Relaxed structures from a DFT study of these cases:
- a 2-atom Pd cluster on bare GaN(10-10)
- a single Pd adatom on bare GaN(10-10)
- a 3-atom Pd cluster on bare GaN(10-10)
- a 4-atom Pd cluster on bare GaN(10-10)
- a 5-atom Pd cluster on bare GaN(10-10)
- a 6-atom Pd cluster on bare GaN(10-10)

They can include metastable forms and reference structures, such as a clean host or a free molecule. Learned potentials proposed many of the starting structures, and made any amorphous part.

A slab (Ga48N48Pd), relaxed in r2SCAN+rVV10 with the first 48 atoms held:
97
Lattice="10.8451 0 0 -4.9375 9.0948 0 0 0 27.6" pbc="T T F"
N 8.517 0.959 2
N 0.464 2.475 2
N 3.256 3.991 2
N 6.048 5.507 2
N -2.005 7.022 2
N 0.787 8.538 2
Ga 1.319 0.9 2.248
Ga 4.111 2.416 2.248
Ga 6.903 3.932 2.248
Ga -1.15 5.448 2.248
Ga 1.642 6.964 2.248
Ga 4.434 8.479 2.248
Ga 6.825 0.746 2.797
Ga -1.228 2.262 2.797
Ga 1.564 3.778 2.797
Ga 4.356 5.293 2.797
Ga -3.697 6.809 2.797
Ga -0.904 8.325 2.797
N 3.105 0.939 2.882
N 5.898 2.455 2.882
N -2.156 3.97 2.882
N 0.637 5.486 2.882
N 3.429 7.002 2.882
N -4.624 8.518 2.882
N 7.118 0.207 4.729
N -0.935 1.723 4.729
N 1.857 3.238 4.729
N 4.649 4.754 4.729
N -3.404 6.27 4.729
N -0.612 7.786 4.729
Ga -0.011 0.02 4.779
Ga 2.781 1.536 4.779
Ga 5.573 3.052 4.779
Ga -2.48 4.567 4.779
Ga 0.312 6.083 4.779
Ga 3.105 7.599 4.779
N 1.699 0.199 5.649
Ga 8.215 1.514 5.622
N 4.491 1.715 5.649
Ga 0.162 3.03 5.622
N 7.284 3.231 5.649
Ga 2.955 4.546 5.622
N -0.77 4.747 5.649
Ga 5.747 6.062 5.622
N 2.023 6.263 5.649
Ga -2.306 7.578 5.622
N 4.815 7.778 5.649
Ga 0.486 9.093 5.622
Ga 1.398 0.754 7.512
N 8.519 0.955 7.481
Ga 4.187 2.275 7.507
N 0.465 2.472 7.486
Ga 6.978 3.794 7.502
N 3.261 3.993 7.478
Ga -1.073 5.307 7.507
N 6.049 5.505 7.472
Ga 1.721 6.818 7.512
N -2.009 7.019 7.477
Ga 4.513 8.334 7.509
N 0.789 8.536 7.486
Ga 1.553 3.809 8.348
Ga -0.924 8.351 8.349
Ga 6.818 0.766 8.354
N 3.095 0.965 8.406
Ga 9.604 2.279 8.354
N 5.896 2.472 8.403
N 8.676 3.982 8.403
Ga 4.346 5.342 8.361
N 0.62 5.509 8.406
Ga 7.113 6.845 8.36
N 3.409 7.039 8.406
N -4.645 8.554 8.406
N 1.869 3.205 10.249
N 4.644 4.727 10.202
N -3.379 6.26 10.202
N -0.59 7.758 10.249
N 7.152 0.188 10.273
Ga 2.794 1.496 10.339
N 9.907 1.684 10.273
Ga 5.53 3.024 10.289
Ga -2.433 4.589 10.289
Ga 0.339 6.051 10.339
Ga 3.17 7.545 10.357
Ga 5.908 9.032 10.356
Ga 5.353 0.132 10.879
Ga 8.139 1.656 10.926
Ga 0.089 3.162 10.879
Ga 2.883 4.688 10.872
Ga -2.386 7.714 10.872
N 1.697 0.196 11.138
N 4.495 1.706 11.136
N 7.256 3.28 11.135
N -0.764 4.739 11.135
Ga 5.744 6.067 11.129
N 2.027 6.264 11.137
N 4.858 7.701 11.148
Pd 6.641 4.414 12.748

A slab (Ga48N48Pd), relaxed in r2SCAN+rVV10 with the first 48 atoms held:
97
Lattice="10.8451 0 0 -4.9375 9.0948 0 0 0 27.6" pbc="T T F"
N 8.517 0.959 2
N 0.464 2.475 2
N 3.256 3.991 2
N 6.048 5.507 2
N -2.005 7.022 2
N 0.787 8.538 2
Ga 1.319 0.9 2.248
Ga 4.111 2.416 2.248
Ga 6.903 3.932 2.248
Ga -1.15 5.448 2.248
Ga 1.642 6.964 2.248
Ga 4.434 8.479 2.248
Ga 6.825 0.746 2.797
Ga -1.228 2.262 2.797
Ga 1.564 3.778 2.797
Ga 4.356 5.293 2.797
Ga -3.697 6.809 2.797
Ga -0.904 8.325 2.797
N 3.105 0.939 2.882
N 5.898 2.455 2.882
N -2.156 3.97 2.882
N 0.637 5.486 2.882
N 3.429 7.002 2.882
N -4.624 8.518 2.882
N 7.118 0.207 4.729
N -0.935 1.723 4.729
N 1.857 3.238 4.729
N 4.649 4.754 4.729
N -3.404 6.27 4.729
N -0.612 7.786 4.729
Ga -0.011 0.02 4.779
Ga 2.781 1.536 4.779
Ga 5.573 3.052 4.779
Ga -2.48 4.567 4.779
Ga 0.312 6.083 4.779
Ga 3.105 7.599 4.779
N 1.699 0.199 5.649
Ga 8.215 1.514 5.622
N 4.491 1.715 5.649
Ga 0.162 3.03 5.622
N 7.284 3.231 5.649
Ga 2.955 4.546 5.622
N -0.77 4.747 5.649
Ga 5.747 6.062 5.622
N 2.023 6.263 5.649
Ga -2.306 7.578 5.622
N 4.815 7.778 5.649
Ga 0.486 9.093 5.622
Ga 1.396 0.754 7.507
N 8.512 0.959 7.482
Ga 4.188 2.274 7.504
N 0.463 2.47 7.482
Ga 6.984 3.787 7.507
N 3.257 3.989 7.481
Ga -1.075 5.308 7.508
N 6.053 5.505 7.482
Ga 1.719 6.822 7.507
N -2.002 7.026 7.482
Ga 4.511 8.34 7.508
N 0.788 8.537 7.477
Ga 1.543 3.811 8.344
Ga 4.34 5.329 8.345
Ga 6.8 0.766 8.368
N 3.095 0.966 8.402
Ga 9.595 2.29 8.354
N 5.88 2.478 8.403
N -2.17 3.997 8.405
N 0.622 5.511 8.397
Ga -3.709 6.843 8.354
N 3.417 7.028 8.397
Ga -0.908 8.357 8.368
N -4.639 8.544 8.405
N 7.132 0.176 10.236
N 1.864 3.213 10.243
N 4.667 4.734 10.244
N -0.594 7.756 10.236
Ga 2.767 1.492 10.304
N 9.917 1.695 10.255
Ga 5.617 3.039 10.305
Ga -2.459 4.538 10.338
Ga 0.325 6.048 10.326
N -3.384 6.249 10.255
Ga 3.127 7.57 10.326
Ga 5.91 9.081 10.338
Ga 8.126 1.645 10.891
Ga 0.078 3.172 10.88
Ga 2.877 4.689 10.869
Ga 5.674 6.21 10.88
Ga -2.367 7.724 10.892
Ga 5.406 0.029 11.065
N 1.695 0.199 11.139
N 4.489 1.719 11.054
N 7.286 3.235 11.139
N -0.769 4.748 11.138
N 2.022 6.264 11.119
N 4.813 7.779 11.138
Pd 4.742 1.236 12.999

A slab (Ga48N48Pd), relaxed in PBEsol with the first 48 atoms held:
97
Lattice="10.8451 0 0 -4.9375 9.0948 0 0 0 27.6" pbc="T T F"
N 8.517 0.959 2
N 0.464 2.475 2
N 3.256 3.991 2
N 6.048 5.507 2
N -2.005 7.022 2
N 0.787 8.538 2
Ga 1.319 0.9 2.248
Ga 4.111 2.416 2.248
Ga 6.903 3.932 2.248
Ga -1.15 5.448 2.248
Ga 1.642 6.964 2.248
Ga 4.434 8.479 2.248
Ga 6.825 0.746 2.797
Ga -1.228 2.262 2.797
Ga 1.564 3.778 2.797
Ga 4.356 5.293 2.797
Ga -3.697 6.809 2.797
Ga -0.904 8.325 2.797
N 3.105 0.939 2.882
N 5.898 2.455 2.882
N -2.156 3.97 2.882
N 0.637 5.486 2.882
N 3.429 7.002 2.882
N -4.624 8.518 2.882
N 7.118 0.207 4.729
N -0.935 1.723 4.729
N 1.857 3.238 4.729
N 4.649 4.754 4.729
N -3.404 6.27 4.729
N -0.612 7.786 4.729
Ga -0.011 0.02 4.779
Ga 2.781 1.536 4.779
Ga 5.573 3.052 4.779
Ga -2.48 4.567 4.779
Ga 0.312 6.083 4.779
Ga 3.105 7.599 4.779
N 1.699 0.199 5.649
Ga 8.215 1.514 5.622
N 4.491 1.715 5.649
Ga 0.162 3.03 5.622
N 7.284 3.231 5.649
Ga 2.955 4.546 5.622
N -0.77 4.747 5.649
Ga 5.747 6.062 5.622
N 2.023 6.263 5.649
Ga -2.306 7.578 5.622
N 4.815 7.778 5.649
Ga 0.486 9.093 5.622
Ga 1.397 0.755 7.516
N 8.518 0.957 7.484
Ga 4.188 2.275 7.511
N 0.464 2.473 7.489
Ga 6.978 3.794 7.506
N 3.261 3.993 7.48
Ga -1.073 5.306 7.511
N 6.048 5.506 7.475
Ga 1.721 6.819 7.516
N -2.009 7.02 7.48
Ga 4.513 8.335 7.512
N 0.789 8.537 7.489
Ga 6.818 0.766 8.364
N 3.094 0.965 8.413
Ga 9.604 2.279 8.364
N 5.896 2.474 8.413
Ga 1.553 3.808 8.357
N 8.674 3.982 8.414
Ga 4.345 5.343 8.367
N 0.62 5.51 8.413
Ga 7.114 6.846 8.367
N 3.409 7.041 8.415
Ga -0.924 8.351 8.357
N 6.199 8.555 8.414
N 4.644 4.728 10.21
N -3.379 6.26 10.21
N 7.154 0.186 10.285
Ga 2.794 1.494 10.348
N 9.908 1.681 10.285
Ga 5.527 3.022 10.303
N 1.871 3.204 10.259
Ga -2.43 4.59 10.303
Ga 0.341 6.049 10.348
N -0.59 7.755 10.259
Ga 3.17 7.543 10.367
Ga 5.908 9.03 10.367
Ga 5.35 0.135 10.885
Ga 8.138 1.656 10.943
Ga 0.088 3.166 10.885
Ga 2.88 4.693 10.878
Ga -2.389 7.72 10.878
Ga 5.745 6.064 11.14
N 1.694 0.201 11.16
N 4.491 1.707 11.159
N 7.254 3.285 11.156
N -0.763 4.743 11.158
N 2.024 6.268 11.16
N 4.858 7.699 11.164
Pd 6.65 4.398 12.742

A slab (Ga48N48Pd), relaxed in rev-vdW-DF2 with the first 48 atoms held:
97
Lattice="10.8451 0 0 -4.9375 9.0948 0 0 0 27.6" pbc="T T F"
N 8.517 0.959 2
N 0.464 2.475 2
N 3.256 3.991 2
N 6.048 5.507 2
N -2.005 7.022 2
N 0.787 8.538 2
Ga 1.319 0.9 2.248
Ga 4.111 2.416 2.248
Ga 6.903 3.932 2.248
Ga -1.15 5.448 2.248
Ga 1.642 6.964 2.248
Ga 4.434 8.479 2.248
Ga 6.825 0.746 2.797
Ga -1.228 2.262 2.797
Ga 1.564 3.778 2.797
Ga 4.356 5.293 2.797
Ga -3.697 6.809 2.797
Ga -0.904 8.325 2.797
N 3.105 0.939 2.882
N 5.898 2.455 2.882
N -2.156 3.97 2.882
N 0.637 5.486 2.882
N 3.429 7.002 2.882
N -4.624 8.518 2.882
N 7.118 0.207 4.729
N -0.935 1.723 4.729
N 1.857 3.238 4.729
N 4.649 4.754 4.729
N -3.404 6.27 4.729
N -0.612 7.786 4.729
Ga -0.011 0.02 4.779
Ga 2.781 1.536 4.779
Ga 5.573 3.052 4.779
Ga -2.48 4.567 4.779
Ga 0.312 6.083 4.779
Ga 3.105 7.599 4.779
N 1.699 0.199 5.649
Ga 8.215 1.514 5.622
N 4.491 1.715 5.649
Ga 0.162 3.03 5.622
N 7.284 3.231 5.649
Ga 2.955 4.546 5.622
N -0.77 4.747 5.649
Ga 5.747 6.062 5.622
N 2.023 6.263 5.649
Ga -2.306 7.578 5.622
N 4.815 7.778 5.649
Ga 0.486 9.093 5.622
Ga 1.399 0.751 7.535
N 8.518 0.958 7.499
Ga 4.188 2.271 7.529
N 0.464 2.473 7.503
Ga 6.979 3.792 7.524
N 3.26 3.994 7.495
Ga -1.071 5.304 7.529
N 6.048 5.508 7.49
Ga 1.724 6.815 7.535
N -2.01 7.021 7.495
Ga 4.515 8.331 7.531
N 0.789 8.537 7.504
Ga 6.821 0.762 8.398
Ga 9.606 2.274 8.399
N 5.896 2.473 8.448
Ga 1.556 3.804 8.391
N 8.675 3.982 8.448
Ga 4.347 5.337 8.404
Ga 7.117 6.841 8.404
Ga -0.922 8.347 8.392
N 3.094 0.965 8.451
N 0.621 5.51 8.451
N 3.41 7.041 8.453
N 6.199 8.555 8.453
N 7.152 0.187 10.331
N 9.907 1.683 10.331
Ga 5.532 3.019 10.35
N 1.871 3.204 10.306
Ga -2.43 4.585 10.349
N 4.649 4.731 10.26
N -3.384 6.257 10.26
N -0.591 7.755 10.306
Ga 2.796 1.49 10.402
Ga 0.342 6.045 10.402
Ga 3.17 7.541 10.421
Ga 5.91 9.028 10.421
Ga 5.354 0.126 10.974
Ga 8.145 1.645 11.033
Ga 0.093 3.158 10.974
Ga 2.889 4.683 10.966
Ga -2.385 7.707 10.966
N 1.695 0.201 11.236
N 4.492 1.712 11.232
N 7.254 3.286 11.23
N -0.767 4.744 11.232
Ga 5.747 6.061 11.229
N 2.023 6.267 11.236
N 4.854 7.707 11.241
Pd 6.652 4.396 12.858

A slab (Ga48N48Pd2), relaxed in r2SCAN+rVV10 with the first 48 atoms held:
98
Lattice="10.8451 0 0 -4.9375 9.0948 0 0 0 27.6" pbc="T T F"
N 8.517 0.959 2
N 0.464 2.475 2
N 3.256 3.991 2
N 6.048 5.507 2
N -2.005 7.022 2
N 0.787 8.538 2
Ga 1.319 0.9 2.248
Ga 4.111 2.416 2.248
Ga 6.903 3.932 2.248
Ga -1.15 5.448 2.248
Ga 1.642 6.964 2.248
Ga 4.434 8.479 2.248
Ga 6.825 0.746 2.797
Ga -1.228 2.262 2.797
Ga 1.564 3.778 2.797
Ga 4.356 5.293 2.797
Ga -3.697 6.809 2.797
Ga -0.904 8.325 2.797
N 3.105 0.939 2.882
N 5.898 2.455 2.882
N -2.156 3.97 2.882
N 0.637 5.486 2.882
N 3.429 7.002 2.882
N -4.624 8.518 2.882
N 7.118 0.207 4.729
N -0.935 1.723 4.729
N 1.857 3.238 4.729
N 4.649 4.754 4.729
N -3.404 6.27 4.729
N -0.612 7.786 4.729
Ga -0.011 0.02 4.779
Ga 2.781 1.536 4.779
Ga 5.573 3.052 4.779
Ga -2.48 4.567 4.779
Ga 0.312 6.083 4.779
Ga 3.105 7.599 4.779
N 1.699 0.199 5.649
Ga 8.215 1.514 5.622
N 4.491 1.715 5.649
Ga 0.162 3.03 5.622
N 7.284 3.231 5.649
Ga 2.955 4.546 5.622
N -0.77 4.747 5.649
Ga 5.747 6.062 5.622
N 2.023 6.263 5.649
Ga -2.306 7.578 5.622
N 4.815 7.778 5.649
Ga 0.486 9.093 5.622
Ga 1.402 0.755 7.512
N 8.515 0.959 7.476
Ga 4.184 2.275 7.508
N 0.47 2.474 7.488
Ga 6.982 3.791 7.51
N 3.259 3.993 7.481
Ga -1.079 5.311 7.506
N 6.053 5.507 7.482
Ga 1.709 6.821 7.492
N -2.009 7.028 7.489
Ga 4.515 8.344 7.495
N 0.782 8.534 7.473
Ga 6.784 0.79 8.344
Ga -1.246 2.295 8.347
N 3.087 0.976 8.413
N 5.874 2.492 8.394
Ga 1.564 3.8 8.363
N -2.167 3.998 8.405
Ga 4.362 5.306 8.369
N 0.631 5.503 8.402
Ga 7.127 6.828 8.383
N 3.419 7.007 8.365
Ga -0.917 8.371 8.376
N 6.202 8.539 8.407
N 7.138 0.202 10.175
N -0.904 1.702 10.248
Ga 3.112 7.611 10.2
N -0.613 7.76 10.231
Ga 0.047 0.012 10.31
Ga 5.585 2.964 10.345
N 1.902 3.224 10.287
Ga 8.378 4.53 10.341
N 4.664 4.708 10.251
Ga 0.26 6.049 10.288
N 7.443 6.235 10.27
Ga 2.852 1.482 10.367
Ga 8.142 1.644 10.864
Ga 0.101 3.172 10.885
Ga 2.915 4.689 10.938
Ga -2.382 7.708 10.894
N 4.809 7.765 11.005
Ga 5.439 0.002 11.144
N 1.707 0.2 11.15
N 4.544 1.632 11.15
N 7.283 3.219 11.127
N -0.77 4.738 11.145
Ga 5.717 6.088 11.095
N 1.993 6.305 11.092
Pd 1.704 7.506 12.729
Pd 4.581 7.215 12.933

A slab (Ga48N48Pd2), relaxed in r2SCAN+rVV10 with the first 48 atoms held:
98
Lattice="10.8451 0 0 -4.9375 9.0948 0 0 0 27.6" pbc="T T F"
N 8.517 0.959 2
N 0.464 2.475 2
N 3.256 3.991 2
N 6.048 5.507 2
N -2.005 7.022 2
N 0.787 8.538 2
Ga 1.319 0.9 2.248
Ga 4.111 2.416 2.248
Ga 6.903 3.932 2.248
Ga -1.15 5.448 2.248
Ga 1.642 6.964 2.248
Ga 4.434 8.479 2.248
Ga 6.825 0.746 2.797
Ga -1.228 2.262 2.797
Ga 1.564 3.778 2.797
Ga 4.356 5.293 2.797
Ga -3.697 6.809 2.797
Ga -0.904 8.325 2.797
N 3.105 0.939 2.882
N 5.898 2.455 2.882
N -2.156 3.97 2.882
N 0.637 5.486 2.882
N 3.429 7.002 2.882
N -4.624 8.518 2.882
N 7.118 0.207 4.729
N -0.935 1.723 4.729
N 1.857 3.238 4.729
N 4.649 4.754 4.729
N -3.404 6.27 4.729
N -0.612 7.786 4.729
Ga -0.011 0.02 4.779
Ga 2.781 1.536 4.779
Ga 5.573 3.052 4.779
Ga -2.48 4.567 4.779
Ga 0.312 6.083 4.779
Ga 3.105 7.599 4.779
N 1.699 0.199 5.649
Ga 8.215 1.514 5.622
N 4.491 1.715 5.649
Ga 0.162 3.03 5.622
N 7.284 3.231 5.649
Ga 2.955 4.546 5.622
N -0.77 4.747 5.649
Ga 5.747 6.062 5.622
N 2.023 6.263 5.649
Ga -2.306 7.578 5.622
N 4.815 7.778 5.649
Ga 0.486 9.093 5.622
Ga 1.396 0.754 7.511
N 8.513 0.956 7.484
Ga 4.191 2.272 7.511
N 0.464 2.471 7.484
Ga 6.979 3.788 7.51
N 3.259 3.988 7.484
Ga -1.079 5.312 7.497
N 6.053 5.508 7.484
Ga 1.717 6.83 7.497
N -2.004 7.024 7.467
Ga 4.513 8.337 7.51
N 0.786 8.538 7.467
Ga 6.789 0.774 8.365
N 3.08 0.986 8.404
Ga 9.605 2.278 8.354
N 5.881 2.487 8.409
Ga 1.561 3.783 8.355
N -2.155 3.989 8.405
Ga 4.349 5.311 8.354
N 0.635 5.488 8.39
Ga -3.7 6.855 8.366
N 3.413 7.012 8.405
Ga -0.935 8.38 8.354
N 6.202 8.549 8.41
N -0.607 7.776 10.145
N 7.145 0.188 10.218
Ga 0.302 6.103 10.23
N 7.442 6.237 10.218
N -0.899 1.7 10.273
N 1.872 3.209 10.292
Ga 8.326 4.53 10.296
N 4.648 4.711 10.273
Ga 3.158 7.612 10.295
Ga 2.836 1.435 10.368
Ga 5.582 2.966 10.358
Ga -4.881 9.061 10.359
Ga 8.141 1.641 10.876
Ga 0.092 3.163 10.918
Ga 2.881 4.677 10.918
Ga 5.681 6.193 10.876
Ga 5.399 0 11.103
N 1.743 0.128 11.147
N 4.528 1.64 11.147
N 7.287 3.219 11.142
N -0.788 4.786 11.137
N 2.001 6.3 11.136
Ga -2.294 7.598 11.104
N 4.823 7.769 11.144
Pd -1.256 6.053 12.756
Pd 1.195 7.385 12.755

A slab (Ga48N48Pd2), relaxed in PBEsol with the first 48 atoms held:
98
Lattice="10.8451 0 0 -4.9375 9.0948 0 0 0 27.6" pbc="T T F"
N 8.517 0.959 2
N 0.464 2.475 2
N 3.256 3.991 2
N 6.048 5.507 2
N -2.005 7.022 2
N 0.787 8.538 2
Ga 1.319 0.9 2.248
Ga 4.111 2.416 2.248
Ga 6.903 3.932 2.248
Ga -1.15 5.448 2.248
Ga 1.642 6.964 2.248
Ga 4.434 8.479 2.248
Ga 6.825 0.746 2.797
Ga -1.228 2.262 2.797
Ga 1.564 3.778 2.797
Ga 4.356 5.293 2.797
Ga -3.697 6.809 2.797
Ga -0.904 8.325 2.797
N 3.105 0.939 2.882
N 5.898 2.455 2.882
N -2.156 3.97 2.882
N 0.637 5.486 2.882
N 3.429 7.002 2.882
N -4.624 8.518 2.882
N 7.118 0.207 4.729
N -0.935 1.723 4.729
N 1.857 3.238 4.729
N 4.649 4.754 4.729
N -3.404 6.27 4.729
N -0.612 7.786 4.729
Ga -0.011 0.02 4.779
Ga 2.781 1.536 4.779
Ga 5.573 3.052 4.779
Ga -2.48 4.567 4.779
Ga 0.312 6.083 4.779
Ga 3.105 7.599 4.779
N 1.699 0.199 5.649
Ga 8.215 1.514 5.622
N 4.491 1.715 5.649
Ga 0.162 3.03 5.622
N 7.284 3.231 5.649
Ga 2.955 4.546 5.622
N -0.77 4.747 5.649
Ga 5.747 6.062 5.622
N 2.023 6.263 5.649
Ga -2.306 7.578 5.622
N 4.815 7.778 5.649
Ga 0.486 9.093 5.622
Ga 1.395 0.754 7.514
N 8.511 0.955 7.488
Ga 4.192 2.272 7.514
N 0.464 2.471 7.487
Ga 6.98 3.789 7.515
N 3.259 3.989 7.487
Ga -1.078 5.312 7.502
N 6.055 5.51 7.488
Ga 1.717 6.829 7.502
N -2.003 7.024 7.47
Ga 4.512 8.336 7.515
N 0.785 8.538 7.47
Ga 6.787 0.773 8.376
N 3.078 0.989 8.411
Ga 9.606 2.276 8.364
N 5.881 2.489 8.418
Ga 1.562 3.781 8.366
N -2.154 3.99 8.415
Ga 4.351 5.31 8.364
N 0.636 5.487 8.401
Ga -3.699 6.856 8.376
N 3.411 7.011 8.415
Ga -0.936 8.382 8.361
N 6.201 8.551 8.418
N 7.145 0.185 10.23
Ga 0.303 6.101 10.245
N 7.445 6.236 10.23
N -0.606 7.776 10.151
N -0.896 1.695 10.283
N 1.876 3.204 10.304
Ga 8.324 4.526 10.309
N 4.651 4.706 10.283
Ga 3.162 7.612 10.309
Ga 2.84 1.429 10.379
Ga 5.583 2.96 10.37
Ga -4.877 9.057 10.37
Ga 8.14 1.643 10.883
Ga 0.093 3.16 10.933
Ga 2.884 4.675 10.933
Ga 5.68 6.195 10.883
Ga -2.289 7.593 11.124
Ga 0.463 9.087 11.124
N 1.745 0.125 11.165
N 4.529 1.636 11.165
N 7.284 3.22 11.167
N -0.792 4.784 11.158
N 2.003 6.301 11.158
N 4.824 7.771 11.166
Pd -1.224 6.04 12.751
Pd 1.187 7.348 12.752

A slab (Ga48N48Pd2), relaxed in rev-vdW-DF2 with the first 48 atoms held:
98
Lattice="10.8451 0 0 -4.9375 9.0948 0 0 0 27.6" pbc="T T F"
N 8.517 0.959 2
N 0.464 2.475 2
N 3.256 3.991 2
N 6.048 5.507 2
N -2.005 7.022 2
N 0.787 8.538 2
Ga 1.319 0.9 2.248
Ga 4.111 2.416 2.248
Ga 6.903 3.932 2.248
Ga -1.15 5.448 2.248
Ga 1.642 6.964 2.248
Ga 4.434 8.479 2.248
Ga 6.825 0.746 2.797
Ga -1.228 2.262 2.797
Ga 1.564 3.778 2.797
Ga 4.356 5.293 2.797
Ga -3.697 6.809 2.797
Ga -0.904 8.325 2.797
N 3.105 0.939 2.882
N 5.898 2.455 2.882
N -2.156 3.97 2.882
N 0.637 5.486 2.882
N 3.429 7.002 2.882
N -4.624 8.518 2.882
N 7.118 0.207 4.729
N -0.935 1.723 4.729
N 1.857 3.238 4.729
N 4.649 4.754 4.729
N -3.404 6.27 4.729
N -0.612 7.786 4.729
Ga -0.011 0.02 4.779
Ga 2.781 1.536 4.779
Ga 5.573 3.052 4.779
Ga -2.48 4.567 4.779
Ga 0.312 6.083 4.779
Ga 3.105 7.599 4.779
N 1.699 0.199 5.649
Ga 8.215 1.514 5.622
N 4.491 1.715 5.649
Ga 0.162 3.03 5.622
N 7.284 3.231 5.649
Ga 2.955 4.546 5.622
N -0.77 4.747 5.649
Ga 5.747 6.062 5.622
N 2.023 6.263 5.649
Ga -2.306 7.578 5.622
N 4.815 7.778 5.649
Ga 0.486 9.093 5.622
Ga 1.398 0.751 7.534
N 8.512 0.956 7.501
Ga 4.193 2.268 7.534
N 0.464 2.472 7.502
Ga 6.981 3.785 7.533
N 3.258 3.989 7.502
Ga -1.077 5.308 7.52
N 6.053 5.509 7.502
Ga 1.719 6.826 7.52
N -2.004 7.025 7.485
Ga 4.516 8.334 7.533
N 0.785 8.539 7.485
Ga 6.792 0.769 8.408
Ga 9.609 2.273 8.398
Ga 1.564 3.779 8.4
Ga 4.352 5.307 8.398
N 0.635 5.489 8.436
Ga -3.698 6.85 8.409
Ga -0.932 8.375 8.399
N 3.079 0.987 8.452
N 5.88 2.488 8.456
N -2.155 3.99 8.451
N 3.412 7.012 8.451
N 6.202 8.551 8.457
N -0.607 7.777 10.207
N 7.141 0.186 10.275
N -0.898 1.698 10.33
N 4.649 4.71 10.33
Ga 0.304 6.099 10.291
N 7.446 6.239 10.276
Ga 2.838 1.431 10.435
Ga 5.583 2.962 10.424
N 1.874 3.208 10.351
Ga 8.327 4.525 10.356
Ga 3.161 7.608 10.356
Ga -4.878 9.057 10.424
Ga 8.142 1.634 10.971
Ga 0.097 3.151 11.024
Ga 2.889 4.667 11.023
Ga 5.686 6.189 10.971
N 1.739 0.133 11.244
N 4.525 1.646 11.244
N 7.285 3.224 11.239
N -0.791 4.791 11.231
N 1.998 6.304 11.231
Ga -2.29 7.592 11.201
N 4.819 7.774 11.239
Ga 0.464 9.088 11.2
Pd -1.25 6.03 12.867
Pd 1.21 7.366 12.866

A slab (Ga48N48Pd3, net moment 2 μB), relaxed in r2SCAN+rVV10 with the first 48 atoms held:
99
Lattice="10.8451 0 0 -4.9375 9.0948 0 0 0 27.6" pbc="T T F"
N 8.517 0.959 2
N 0.464 2.475 2
N 3.256 3.991 2
N 6.048 5.507 2
N -2.005 7.022 2
N 0.787 8.538 2
Ga 1.319 0.9 2.248
Ga 4.111 2.416 2.248
Ga 6.903 3.932 2.248
Ga -1.15 5.448 2.248
Ga 1.642 6.964 2.248
Ga 4.434 8.479 2.248
Ga 6.825 0.746 2.797
Ga -1.228 2.262 2.797
Ga 1.564 3.778 2.797
Ga 4.356 5.293 2.797
Ga -3.697 6.809 2.797
Ga -0.904 8.325 2.797
N 3.105 0.939 2.882
N 5.898 2.455 2.882
N -2.156 3.97 2.882
N 0.637 5.486 2.882
N 3.429 7.002 2.882
N -4.624 8.518 2.882
N 7.118 0.207 4.729
N -0.935 1.723 4.729
N 1.857 3.238 4.729
N 4.649 4.754 4.729
N -3.404 6.27 4.729
N -0.612 7.786 4.729
Ga -0.011 0.02 4.779
Ga 2.781 1.536 4.779
Ga 5.573 3.052 4.779
Ga -2.48 4.567 4.779
Ga 0.312 6.083 4.779
Ga 3.105 7.599 4.779
N 1.699 0.199 5.649
Ga 8.215 1.514 5.622
N 4.491 1.715 5.649
Ga 0.162 3.03 5.622
N 7.284 3.231 5.649
Ga 2.955 4.546 5.622
N -0.77 4.747 5.649
Ga 5.747 6.062 5.622
N 2.023 6.263 5.649
Ga -2.306 7.578 5.622
N 4.815 7.778 5.649
Ga 0.486 9.093 5.622
Ga 1.394 0.769 7.494
N 8.512 0.957 7.461
Ga 4.19 2.274 7.514
N 0.468 2.478 7.461
Ga 6.976 3.783 7.507
N 3.245 3.986 7.492
Ga -1.065 5.306 7.507
N 6.043 5.499 7.482
Ga 1.718 6.82 7.514
N -1.996 7.023 7.482
Ga 4.503 8.344 7.494
N 0.798 8.545 7.492
Ga -1.255 2.311 8.337
Ga -3.701 6.817 8.339
Ga 6.831 0.792 8.387
N 3.085 0.953 8.413
N 5.88 2.484 8.418
Ga 1.522 3.798 8.386
N -2.179 4.014 8.386
Ga 4.338 5.311 8.356
N 0.621 5.517 8.418
N 3.428 7.027 8.413
Ga -0.909 8.35 8.356
N -4.624 8.517 8.376
N -0.923 1.699 10.101
Ga -0.015 0.028 10.213
N 7.14 0.197 10.261
Ga 2.821 1.545 10.306
N 1.852 3.214 10.261
Ga -2.436 4.486 10.321
N 4.668 4.728 10.27
N -3.389 6.242 10.26
Ga 3.075 7.571 10.306
N -0.601 7.756 10.27
Ga 5.627 3.003 10.362
Ga 0.324 6.012 10.362
Ga 5.365 0.142 10.889
Ga 2.866 4.673 10.888
Ga 5.686 6.174 10.906
Ga -2.368 7.689 10.906
N 1.686 0.205 11.141
Ga 8.26 1.577 11.139
Ga 0.085 3.027 11.138
N 7.317 3.203 11.141
N -0.764 4.704 11.141
N 4.817 7.793 11.142
N 4.489 1.711 11.153
N 2.027 6.262 11.152
Pd 0.809 1.218 12.781
Pd 4.446 9.079 12.783
Pd -1.447 2.665 13.089
